Relaxed crystal structures

Ga27As26N (P1), relaxed in HSEsol:
{"group": "P1", "cell": {"a": 6.836, "b": 13.092, "c": 14.239, "alpha": 67.9, "beta": 85.41, "gamma": 85.01}, "sites": [["Ga", "1a", 0, 0, 0], ["Ga", "1a", 0.0162, 0.1612, 0.4059], ["Ga", "1a", 0.0406, 0.0776, 0.6987], ["Ga", "1a", 0.1149, 0.2238, 0.1159], ["Ga", "1a", 0.1475, 0.2975, 0.8171], ["Ga", "1a", 0.1811, 0.3715, 0.5195], ["Ga", "1a", 0.2199, 0.4449, 0.2231], ["Ga", "1a", 0.2601, 0.5227, 0.9256], ["Ga", "1a", 0.2937, 0.5944, 0.6295], ["Ga", "1a", 0.3389, 0.6636, 0.334], ["Ga", "1a", 0.3705, 0.7437, 0.0373], ["Ga", "1a", 0.4069, 0.8228, 0.7364], ["Ga", "1a", 0.4366, 0.8957, 0.442], ["Ga", "1a", 0.4822, 0.969, 0.1476], ["Ga", "1a", 0.5196, 0.0413, 0.8445], ["Ga", "1a", 0.5729, 0.1297, 0.5285], ["Ga", "1a", 0.605, 0.1903, 0.2838], ["Ga", "1a", 0.6295, 0.2587, 0.9711], ["Ga", "1a", 0.6668, 0.334, 0.6695], ["Ga", "1a", 0.7045, 0.378, 0.3762], ["Ga", "1a", 0.7417, 0.4823, 0.0755], ["Ga", "1a", 0.7755, 0.5572, 0.778], ["Ga", "1a", 0.8083, 0.6281, 0.4792], ["Ga", "1a", 0.8484, 0.6996, 0.1888], ["Ga", "1a", 0.8888, 0.7799, 0.8882], ["Ga", "1a", 0.9212, 0.8525, 0.5897], ["Ga", "1a", 0.9612, 0.9253, 0.2972], ["As", "1a", 0.0251, 0.8039, 0.03], ["As", "1a", 0.0613, 0.8818, 0.7289], ["As", "1a", 0.0893, 0.9632, 0.4332], ["As", "1a", 0.1371, 0.0296, 0.1391], ["As", "1a", 0.1744, 0.1032, 0.8408], ["As", "1a", 0.2104, 0.1799, 0.5374], ["As", "1a", 0.2467, 0.2486, 0.2596], ["As", "1a", 0.2869, 0.3264, 0.9564], ["As", "1a", 0.3226, 0.3992, 0.6587], ["As", "1a", 0.3686, 0.4663, 0.3631], ["As", "1a", 0.3984, 0.5484, 0.0661], ["As", "1a", 0.4342, 0.626, 0.7665], ["As", "1a", 0.4669, 0.6988, 0.4716], ["As", "1a", 0.5097, 0.7722, 0.1769], ["As", "1a", 0.5456, 0.8454, 0.8783], ["As", "1a", 0.5833, 0.9275, 0.5768], ["As", "1a", 0.6217, 0.9988, 0.2883], ["As", "1a", 0.6572, 0.0673, 0.9872], ["As", "1a", 0.6947, 0.1438, 0.6828], ["As", "1a", 0.7668, 0.2854, 0.1142], ["As", "1a", 0.8031, 0.3612, 0.8107], ["As", "1a", 0.8357, 0.4307, 0.5078], ["As", "1a", 0.8739, 0.5019, 0.2198], ["As", "1a", 0.9155, 0.5849, 0.917], ["As", "1a", 0.9492, 0.6567, 0.6187], ["As", "1a", 0.9935, 0.7295, 0.3248], ["N", "1a", 0.7263, 0.2147, 0.3985]]}
